Relaxed structures from a DFT study of interstitial H near the interface of amorphous ZrO2 on amorphous Al2O3

They can include metastable forms and reference structures, such as a clean host or a free molecule. Learned potentials proposed many of the starting structures, and made any amorphous part.

A periodic cell (Al52HO158Zr40, charge +1), relaxed in r2SCAN:
251
Lattice="11 0 0 0 11 0 0 0 23.5601" pbc="T T T"
Al 3.276 7.112 0.042
O 0.691 4.488 0.124
Zr 0.009 6.531 0.149
Zr 4.607 2.26 0.42
Zr 1.101 9.442 0.351
O 9.597 3.077 0.504
O 3.712 5.391 0.532
O 7.059 7.228 0.53
O 2.307 0.129 0.554
Zr 8.105 1.794 0.812
Zr 4.458 9.973 0.992
O 10.067 8.246 1.071
Zr 8.027 8.878 1.084
O 1.651 7.532 1.252
O 4.361 7.76 1.375
O 8.534 10.927 1.457
O 0.835 1.905 1.649
O 7.443 4.954 1.57
Zr 5.348 5.78 1.845
O 6.268 9.766 1.788
O 4.334 1.081 1.991
O 4.994 3.679 1.996
Zr 10.992 3.767 2.144
O 10.218 5.813 2.109
O 0.786 9.762 2.384
O 6.953 1.643 2.617
Zr 2.068 0.571 2.748
O 3.354 9.872 2.68
O 1.619 4.286 3.043
Zr 10.68 7.994 3.058
Zr 2.969 7.922 3.176
O 8.469 8.937 3.155
Zr 8.296 5.298 3.363
O 3.95 6.154 3.357
O 6.667 6.68 3.357
Zr 7.35 10.782 3.385
Zr 5.139 2.41 3.597
O 9.469 3.527 3.554
O 1.294 6.98 3.857
O 3.254 1.602 4.106
O 6.937 3.934 4.228
O 8.946 0.609 4.345
O 0.929 0.729 4.447
O 9.403 6.921 4.375
Zr 2.605 5.047 4.569
O 6.136 9.58 4.628
O 4.366 3.947 4.69
Zr 7.491 7.897 4.856
O 10.962 8.929 4.94
Zr 8.324 2.478 5.051
O 3.394 8.463 5.089
O 6.394 1.507 5.194
O 1.783 3.442 5.632
Zr 10.422 10.772 5.55
O 7.519 6 5.73
O 8.581 9.384 5.832
Zr 2.269 1.445 5.948
Zr 5.802 4.763 5.966
Zr 10.845 7.162 6.128
Zr 4.655 9.526 6.135
O 1.571 5.962 6.179
O 4.076 0.46 6.3
O 10.039 1.985 6.273
O 10.172 5.167 6.291
O 4.167 5.992 6.45
O 7.673 3.476 6.727
O 6.413 8.174 6.778
O 1.274 10.868 6.774
O 4.859 3.326 7.204
Zr 0.738 4.156 7.22
H 6.235 7.383 7.324
Zr 5.751 1.473 7.432
O 1.085 8.125 7.471
O 7.806 0.856 7.627
Zr 8.498 5.224 7.574
Zr 7.846 9.784 7.646
O 9.935 10.507 7.627
Zr 2.853 6.926 7.693
O 9.42 7.249 7.73
O 1.567 2.345 7.91
O 3.756 8.784 7.948
O 5.833 10.392 7.862
O 6.409 5.428 7.959
Zr 9.604 1.647 8.263
O 10.015 3.762 8.444
Zr 0.774 9.902 8.5
O 1.54 5.479 8.563
O 4.035 1.054 8.896
Zr 5.114 4.282 9.041
O 6.212 2.486 9.205
O 4.102 6.114 9.433
O 0.048 0.777 9.542
O 8.407 9.282 9.503
Zr 4.342 10.088 9.543
O 8.571 5.573 9.613
Zr 2.268 1.818 9.795
O 3.241 3.686 9.77
O 2.233 10.471 9.823
Zr 9.499 7.434 9.945
O 8.951 2.176 10.134
O 5.801 8.526 10.136
O 0.07 8.745 10.071
O 2.3 7.447 10.314
Zr 2.132 5.364 10.516
O 0.854 3.716 10.647
O 5.89 10.994 10.642
Zr 9.61 4.059 10.651
Zr 5.647 1.931 11.097
O 5.611 4.086 11.075
O 10.679 6.073 11.105
Zr 4.499 7.314 11.104
Zr 7.303 9.634 11.219
Zr 10.209 0.862 11.486
O 3.732 1.624 11.456
O 3.712 9.17 11.46
O 8.481 7.871 11.621
Zr 1.586 8.974 11.614
O 1.317 1.447 11.769
O 8.239 0.344 11.948
O 8.26 4.47 12.163
O 3.278 5.931 12.205
O 6.197 6.595 12.213
O 10.201 2.744 12.285
Al 6.539 4.86 12.294
O 10.962 10.118 12.315
Al 0.913 3.183 12.379
Al 2.766 1.231 12.922
O 6.484 2.119 12.933
Al 10.8 6.292 12.89
O 1.159 7.473 13.034
Al 7.578 7.366 13.144
O 0.724 4.8 13.207
O 6.969 9.118 13.18
O 2.128 10.474 13.407
Al 8.123 1.352 13.531
O 2.248 2.906 13.556
O 9.133 6.325 13.696
O 4.267 0.643 13.825
Al 2.783 6.59 13.819
O 9.831 0.758 13.862
O 6.633 4.642 14.053
O 3.585 8.195 14.125
Al 0.333 10.688 14.079
Al 8.419 4.566 14.157
Al 5.633 1.546 14.408
Al 3.6 10.019 14.435
O 8.652 2.833 14.468
O 7.038 0.481 14.727
O 4.4 5.878 14.664
Al 1.545 4.085 14.852
O 6.795 7.325 14.913
Al 6.864 9.713 14.855
O 0.863 1.204 15.088
Al 10.229 2.13 15.102
Al 4.93 7.546 15.191
Al 5.413 4.628 15.313
O 1.968 5.829 15.256
O 5.195 9.498 15.45
O 10.82 9.643 15.404
O 10.839 3.841 15.481
O 5.225 2.833 15.56
O 8.233 9.185 15.837
O 8.431 5.212 15.974
O 3.061 10.786 15.954
Al 8.207 7.317 16.102
Al 2.193 1.329 16.234
O 2.397 3.187 16.178
O 9.981 7.081 16.391
O 9.635 1.223 16.509
Al 10.242 5.189 16.61
Al 9.327 10.421 16.553
Al 0.059 8.454 16.687
O 4.323 7.365 16.853
Al 2.264 6.247 16.998
O 5.851 4.892 17.068
Al 4.346 10.304 17.179
Al 5.496 2.417 17.33
O 1.627 7.915 17.336
O 5.283 0.745 17.43
O 7.241 2.848 17.539
Al 7.641 4.655 17.509
O 0.717 5.494 17.538
O 7.352 7.163 17.683
Al 8.501 1.653 17.757
O 10.346 9.687 17.823
O 8.023 10.97 17.823
O 2.467 1.537 17.943
Al 2.521 3.381 17.969
Al 5.609 7.63 18.007
O 9.571 4.367 18.11
O 3.185 5.176 18.089
O 5.539 9.354 18.209
O 2.973 10.065 18.393
O 4.391 3.158 18.593
Al 4.898 4.979 18.639
Al 2.126 8.652 18.871
Al 6.897 10.223 18.911
O 1.145 3.533 19.137
Al 0.132 5.036 19.212
O 9.108 2.052 19.335
O 7.596 5.107 19.254
Al 2.663 0.494 19.447
O 5.311 6.585 19.369
Al 10.675 10.364 19.428
Al 7.989 6.945 19.466
O 0.834 0.62 19.742
O 9.718 6.848 19.665
O 7.641 8.825 19.725
Al 8.793 3.832 19.779
O 0.677 8.979 19.849
O 3.043 7.902 20.148
O 1.106 6.231 20.157
O 6.679 0.414 20.282
Al 0.968 2.293 20.384
O 2.721 1.984 20.48
O 5.327 4.425 20.453
Al 3.953 3.199 20.567
Al 10.994 7.543 20.598
O 9.425 10.771 20.579
Al 8.238 1.272 20.725
O 10.236 4.235 20.736
O 3.732 10.622 20.759
Al 2.674 6.293 20.982
O 7.822 3.041 21.078
Al 5.69 6.072 21.18
O 7.252 6.932 21.208
O 2.959 4.512 21.33
Al 5.253 0.283 21.445
Al 7.217 8.673 21.43
Al 3.942 8.868 21.367
O 5.039 2.216 21.594
O 5.634 9.35 21.734
Al 6.346 3.459 21.841
O 4.295 6.942 21.934
O 0.403 2.384 22.087
O 0.037 8.063 22.31
Al 9.489 10.606 22.326
O 8.421 0.987 22.503
Al 10.309 3.833 22.534
O 6.321 5.061 22.615
O 1.919 6.334 22.639
O 8.368 9.272 22.627
O 9.379 5.49 22.935
O 3.071 8.912 23.019
Al 2.454 4.53 23.095
O 0.016 10.941 23.092
O 5.105 0.363 23.23
O 2.722 2.759 23.428
Al 1.241 1.511 23.472
O 6.557 2.703 23.509
Al 7.712 5.699 23.495

A periodic cell (Al52HO158Zr40, charge +1), relaxed in r2SCAN:
251
Lattice="11 0 0 0 11 0 0 0 23.5601" pbc="T T T"
O 0.704 4.502 0.084
Zr 0.025 6.53 0.172
Zr 1.119 9.468 0.313
Zr 4.6 2.249 0.448
O 2.318 0.146 0.482
O 9.588 3.082 0.488
O 3.861 5.347 0.489
O 6.956 7.162 0.528
Zr 8.08 1.797 0.792
O 9.882 8.146 1.002
Zr 7.932 8.835 1.011
Zr 4.412 9.996 1.005
O 4.321 7.723 1.428
O 8.481 10.909 1.373
O 1.363 7.619 1.47
O 0.809 1.893 1.605
O 7.455 4.925 1.585
O 6.217 9.738 1.76
Zr 5.408 5.746 1.918
O 4.31 1.031 2.005
O 4.987 3.644 2.066
Zr 10.951 3.747 2.108
O 10.195 5.744 2.09
O 0.567 9.937 2.242
O 6.933 1.626 2.606
O 3.161 9.813 2.602
Zr 2 0.587 2.735
O 1.659 4.247 2.894
Zr 10.63 8.114 2.928
O 8.484 8.939 3.085
Zr 2.963 7.861 3.206
Zr 7.389 10.748 3.319
Zr 8.354 5.338 3.377
O 3.944 6.096 3.382
O 6.708 6.681 3.36
Zr 5.143 2.361 3.639
O 9.518 3.543 3.594
O 1.248 6.909 3.957
O 3.228 1.644 4.094
O 6.989 3.934 4.213
O 8.958 0.616 4.298
O 9.471 6.955 4.335
O 0.937 0.712 4.453
Zr 2.615 4.86 4.471
O 6.131 9.645 4.509
O 4.414 3.948 4.788
O 0.045 9.002 4.803
Zr 7.512 7.935 4.894
Zr 8.361 2.458 5.039
O 3.436 8.469 5.036
O 6.386 1.611 5.253
O 1.657 3.378 5.567
Zr 10.387 10.768 5.564
O 7.578 6 5.732
Zr 0.238 7.14 5.782
O 8.623 9.43 5.786
Zr 2.288 1.403 5.963
Zr 6 4.608 6.003
Zr 4.757 9.467 6.128
O 1.914 5.882 6.195
O 4.132 0.426 6.273
O 10.044 1.922 6.276
O 10.323 5.443 6.459
O 6.424 8.263 6.639
O 7.806 3.525 6.695
O 4.517 6.213 6.694
O 1.299 10.829 6.772
H 5.251 6.775 7.026
O 4.898 3.281 7.237
Zr 0.771 4.133 7.255
O 1.032 8.05 7.433
Zr 5.753 1.372 7.461
O 7.786 0.763 7.595
Zr 8.546 5.368 7.624
O 9.944 10.453 7.625
Zr 7.85 9.524 7.685
O 1.661 2.349 7.887
Zr 2.818 6.96 7.896
O 5.827 10.317 7.942
O 6.516 5.261 8.026
O 8.912 7.514 7.957
O 3.698 8.796 7.953
Zr 9.515 1.598 8.252
O 10.034 3.739 8.406
Zr 0.752 9.891 8.488
O 1.53 5.435 8.603
O 3.994 0.993 8.883
Zr 5.144 4.21 9.068
O 6.197 2.39 9.255
O 0.049 0.78 9.511
O 4.159 6.048 9.475
Zr 4.325 10.056 9.555
O 8.646 5.573 9.656
O 8.481 9.518 9.652
Zr 2.27 1.786 9.803
O 3.237 3.661 9.809
O 2.207 10.436 9.863
Zr 9.446 7.505 9.994
O 8.956 2.18 10.134
O 2.326 7.419 10.142
O 5.841 8.508 10.139
O 0.09 8.722 10.065
Zr 2.139 5.329 10.548
Zr 9.639 4.056 10.649
O 0.845 3.699 10.658
O 5.801 10.962 10.737
O 5.633 4.056 11.107
O 10.697 6.086 11.116
Zr 4.57 7.271 11.099
Zr 5.658 1.905 11.163
Zr 7.287 9.683 11.26
Zr 10.193 0.85 11.469
O 3.723 1.622 11.457
O 3.701 9.084 11.462
Zr 1.583 8.96 11.58
O 8.436 7.891 11.656
O 1.306 1.43 11.776
O 8.206 0.408 11.984
O 8.29 4.463 12.191
O 3.26 5.983 12.199
O 6.21 6.565 12.24
O 10.201 2.719 12.297
Al 6.568 4.828 12.323
O 10.97 10.109 12.304
Al 0.909 3.161 12.388
Al 2.764 1.222 12.922
Al 10.802 6.292 12.889
O 6.488 2.152 12.991
O 1.167 7.474 13.019
O 0.731 4.795 13.204
Al 7.566 7.374 13.173
O 6.957 9.124 13.224
O 2.139 10.466 13.407
O 2.261 2.909 13.55
Al 8.133 1.37 13.567
O 9.138 6.341 13.714
O 4.282 0.638 13.813
Al 2.774 6.614 13.822
O 9.83 0.741 13.883
O 6.646 4.628 14.084
Al 0.34 10.683 14.069
Al 8.437 4.571 14.175
O 3.584 8.201 14.157
Al 5.633 1.543 14.432
Al 3.609 10.022 14.441
O 8.675 2.839 14.498
O 4.398 5.861 14.654
O 7.042 0.493 14.767
Al 1.554 4.1 14.844
O 6.788 7.312 14.931
Al 6.865 9.725 14.886
O 0.885 1.21 15.064
Al 10.255 2.133 15.102
Al 4.93 7.53 15.193
Al 5.408 4.611 15.325
O 1.964 5.848 15.259
O 10.84 9.648 15.407
O 10.856 3.852 15.489
O 5.197 9.502 15.478
O 5.22 2.805 15.606
O 8.245 9.182 15.843
O 8.445 5.221 15.981
O 3.095 10.825 15.957
Al 8.223 7.31 16.09
Al 2.198 1.35 16.225
O 2.402 3.203 16.173
O 9.995 7.086 16.394
O 9.687 1.233 16.52
Al 9.342 10.431 16.546
Al 10.259 5.199 16.62
Al 0.066 8.46 16.694
O 4.304 7.335 16.847
Al 2.283 6.266 17
O 5.852 4.898 17.069
Al 4.343 10.304 17.192
O 1.636 7.93 17.348
Al 5.513 2.39 17.371
O 5.331 0.708 17.546
Al 7.64 4.681 17.515
O 7.253 2.861 17.56
O 0.724 5.525 17.56
Al 8.537 1.679 17.746
O 7.359 7.146 17.666
O 8.028 0.004 17.788
O 10.347 9.69 17.825
O 2.461 1.549 17.936
Al 2.513 3.393 17.966
Al 5.611 7.605 17.985
O 9.573 4.382 18.113
O 3.177 5.175 18.094
O 5.514 9.321 18.199
O 2.965 10.078 18.399
O 4.382 3.151 18.584
Al 4.885 4.966 18.629
Al 6.845 10.284 18.837
Al 2.122 8.666 18.884
O 1.135 3.552 19.133
Al 0.128 5.063 19.228
O 9.147 2.054 19.329
O 7.604 5.131 19.266
O 5.303 6.572 19.344
Al 2.649 0.514 19.442
Al 8.022 6.985 19.43
Al 10.664 10.37 19.428
O 9.749 6.868 19.65
O 7.653 8.883 19.636
O 0.823 0.629 19.729
Al 8.789 3.834 19.77
O 0.675 8.991 19.861
O 1.098 6.222 20.243
O 3.03 7.912 20.172
O 6.67 0.429 20.262
Al 0.939 2.303 20.366
O 5.309 4.417 20.432
O 2.697 2.003 20.478
Al 3.929 3.212 20.579
Al 0 7.561 20.622
O 9.419 10.774 20.584
Al 8.24 1.268 20.698
O 10.223 4.245 20.732
O 3.713 10.649 20.763
O 7.799 3.019 21.031
Al 2.683 6.306 21.018
Al 5.768 6.061 21.108
O 7.273 6.999 21.139
Al 7.219 8.736 21.33
Al 3.952 8.907 21.342
Al 5.249 0.305 21.439
O 2.951 4.533 21.36
O 5.019 2.22 21.595
O 5.638 9.384 21.681
Al 6.34 3.447 21.816
O 4.381 6.938 21.882
O 0.393 2.393 22.073
O 0.091 8.073 22.333
Al 9.462 10.617 22.336
O 8.405 1.008 22.484
Al 10.314 3.852 22.52
O 6.421 5.058 22.519
O 8.334 9.278 22.583
O 2.025 6.396 22.755
O 9.389 5.502 22.935
O 3.144 8.879 23.037
O 0.016 10.938 23.05
Al 2.49 4.543 23.13
O 5.101 0.365 23.231
Al 1.242 1.518 23.435
O 2.729 2.77 23.444
O 6.531 2.725 23.506
Al 7.725 5.669 23.514
Al 3.543 7.07 23.501

A periodic cell (Al52HO158Zr40, net moment 1 μB), relaxed in r2SCAN:
251
Lattice="11 0 0 0 11 0 0 0 23.5601" pbc="T T T"
O 0.693 4.499 0.111
Al 3.267 7.134 0.089
Zr 0.029 6.559 0.152
Zr 4.614 2.251 0.431
Zr 1.104 9.459 0.381
O 9.594 3.084 0.501
O 6.947 7.221 0.465
O 2.31 0.153 0.571
O 3.72 5.414 0.555
Zr 8.117 1.773 0.824
O 10.142 8.335 1.011
Zr 4.479 9.971 1.039
Zr 8.029 8.764 1.15
O 1.681 7.537 1.268
O 4.356 7.782 1.421
O 7.423 4.998 1.542
O 8.544 10.917 1.458
O 0.826 1.92 1.648
O 6.291 9.768 1.779
Zr 5.357 5.832 1.873
O 4.367 1.078 2.004
O 4.994 3.691 2
Zr 10.977 3.78 2.136
O 10.273 5.837 2.105
O 0.786 9.8 2.391
O 6.978 1.681 2.635
O 3.343 9.884 2.719
Zr 2.062 0.587 2.754
O 1.627 4.275 3.03
Zr 10.554 8.029 3.041
Zr 2.914 7.954 3.243
O 8.536 9.035 3.209
Zr 8.354 5.42 3.28
O 3.913 6.187 3.376
O 6.669 6.75 3.385
Zr 7.403 10.794 3.367
O 9.478 3.588 3.547
Zr 5.16 2.433 3.593
O 1.227 7.006 3.953
O 3.275 1.624 4.106
O 6.963 4.03 4.222
O 8.962 0.732 4.336
O 9.392 6.963 4.448
O 0.943 0.763 4.456
Zr 2.608 5.023 4.538
O 6.107 9.654 4.542
O 4.391 3.979 4.701
Zr 7.471 7.971 4.937
Zr 8.328 2.572 5.042
O 10.967 8.989 4.954
O 3.422 8.452 5.148
O 6.388 1.644 5.255
Zr 10.399 10.822 5.542
O 1.802 3.431 5.64
O 7.485 6.079 5.85
O 8.569 9.548 5.779
Zr 2.311 1.441 5.948
Zr 5.843 4.772 5.953
Zr 10.988 7.188 6.029
O 1.671 5.942 6.194
Zr 4.754 9.504 6.159
O 4.125 0.475 6.313
O 10.03 2.053 6.293
O 10.25 5.197 6.286
O 4.272 6.027 6.53
O 6.474 8.361 6.741
O 7.651 3.598 6.76
O 1.284 10.897 6.78
O 4.867 3.374 7.238
Zr 0.789 4.159 7.239
Zr 5.756 1.497 7.42
Zr 8.611 5.304 7.53
O 1.131 8.136 7.455
O 7.797 0.888 7.616
Zr 7.804 9.774 7.62
O 9.941 10.533 7.632
Zr 2.914 6.944 7.697
O 9.463 7.309 7.704
O 1.604 2.361 7.926
O 5.818 10.453 7.942
O 3.768 8.804 7.992
O 6.403 5.532 8.104
H 6.164 6.473 8.062
Zr 9.592 1.657 8.251
O 10.046 3.782 8.441
Zr 0.771 9.907 8.469
O 1.578 5.501 8.581
O 3.999 1.081 8.924
Zr 4.992 4.234 9.103
O 6.176 2.5 9.239
O 0.056 0.807 9.547
O 4.114 6.134 9.462
O 8.407 9.304 9.505
O 8.621 5.61 9.581
Zr 4.332 10.111 9.551
Zr 2.237 1.79 9.809
O 3.191 3.706 9.834
O 2.215 10.477 9.839
Zr 9.511 7.479 9.914
O 8.944 2.201 10.127
O 0.077 8.77 10.068
O 5.8 8.527 10.161
O 2.293 7.474 10.349
Zr 9.607 4.072 10.632
Zr 2.057 5.419 10.558
O 0.812 3.731 10.657
O 5.869 10.99 10.693
Zr 5.64 1.921 11.131
O 5.575 4.081 11.113
O 10.716 6.102 11.096
Zr 4.483 7.334 11.132
Zr 7.305 9.634 11.21
Zr 10.195 0.877 11.481
O 3.717 1.628 11.476
O 3.707 9.192 11.484
O 8.486 7.87 11.613
Zr 1.58 9.009 11.614
O 1.297 1.457 11.791
O 8.229 0.366 11.947
O 8.25 4.49 12.149
O 3.265 5.937 12.222
O 6.19 6.606 12.223
O 10.178 2.753 12.292
Al 6.529 4.872 12.297
O 10.943 10.131 12.32
Al 0.89 3.194 12.385
Al 2.751 1.246 12.938
Al 10.797 6.315 12.887
O 6.475 2.125 12.963
O 1.153 7.492 13.049
Al 7.583 7.373 13.138
O 0.713 4.817 13.205
O 6.99 9.124 13.184
O 2.117 10.483 13.409
Al 8.115 1.36 13.536
O 2.229 2.92 13.563
O 9.133 6.333 13.695
Al 2.769 6.602 13.83
O 4.247 0.661 13.855
O 9.818 0.763 13.874
Al 8.418 4.575 14.149
O 6.635 4.662 14.054
O 3.579 8.201 14.133
Al 0.319 10.694 14.081
Al 5.627 1.544 14.44
Al 3.586 10.023 14.437
O 8.645 2.844 14.474
O 7.039 0.481 14.737
O 4.395 5.893 14.68
Al 1.54 4.083 14.859
O 6.795 7.335 14.918
Al 6.867 9.713 14.858
O 0.854 1.205 15.093
Al 10.219 2.133 15.109
Al 4.93 7.559 15.199
Al 5.42 4.648 15.316
O 1.96 5.826 15.264
O 5.194 9.506 15.442
O 10.815 9.648 15.41
O 10.834 3.843 15.482
O 5.225 2.863 15.554
O 8.232 9.186 15.847
O 8.426 5.218 15.976
O 3.03 10.754 15.961
Al 8.205 7.319 16.109
Al 2.186 1.312 16.243
O 2.387 3.176 16.185
O 9.982 7.083 16.391
O 9.622 1.224 16.515
Al 10.231 5.184 16.614
Al 9.323 10.423 16.561
Al 0.057 8.458 16.694
O 4.345 7.396 16.866
Al 2.235 6.235 17.007
O 5.857 4.897 17.074
Al 4.352 10.294 17.169
O 5.255 0.762 17.328
Al 5.485 2.43 17.318
O 1.628 7.912 17.336
Al 7.644 4.645 17.515
O 0.697 5.491 17.548
O 7.233 2.84 17.551
O 7.365 7.168 17.697
Al 8.494 1.646 17.772
O 10.344 9.691 17.83
O 8.022 10.961 17.84
O 2.449 1.523 17.95
Al 2.516 3.367 17.976
Al 5.626 7.644 18.023
O 9.557 4.341 18.1
O 3.179 5.176 18.078
O 5.567 9.375 18.215
O 2.991 10.06 18.399
O 4.377 3.153 18.576
Al 4.889 4.981 18.637
Al 2.142 8.647 18.871
Al 6.937 10.19 18.954
O 1.135 3.532 19.14
Al 0.121 5.041 19.228
O 9.122 2.031 19.344
O 7.603 5.097 19.26
O 5.316 6.586 19.37
Al 10.676 10.355 19.447
Al 2.663 0.486 19.459
Al 8.005 6.924 19.481
O 9.742 6.811 19.645
O 0.835 0.611 19.758
Al 8.791 3.812 19.782
O 7.666 8.793 19.76
O 0.682 8.964 19.829
O 1.126 6.219 20.161
O 3.048 7.903 20.157
O 6.688 0.407 20.285
Al 0.965 2.289 20.39
O 5.318 4.416 20.425
O 2.72 1.988 20.475
Al 3.95 3.2 20.579
Al 0.008 7.53 20.588
O 9.426 10.741 20.606
Al 8.254 1.248 20.742
O 10.226 4.239 20.739
O 3.727 10.621 20.767
Al 2.687 6.299 21.006
O 7.823 3.017 21.072
Al 5.684 6.054 21.178
O 7.262 6.897 21.219
O 2.968 4.516 21.349
Al 3.944 8.863 21.387
Al 5.256 0.266 21.453
Al 7.222 8.637 21.474
O 5.04 2.205 21.587
O 5.642 9.346 21.701
Al 6.352 3.426 21.844
O 4.303 6.94 21.938
O 0.405 2.394 22.089
O 0.042 8.052 22.279
Al 9.476 10.564 22.368
O 8.423 0.964 22.512
Al 10.312 3.851 22.544
O 6.313 5.026 22.586
O 1.932 6.347 22.653
O 8.365 9.228 22.667
O 9.375 5.511 22.947
O 3.089 8.919 23.036
Al 2.467 4.543 23.117
O 0.023 10.944 23.086
O 5.089 0.347 23.231
O 2.731 2.77 23.438
Al 1.238 1.519 23.478
O 6.561 2.678 23.51
Al 7.684 5.713 23.458
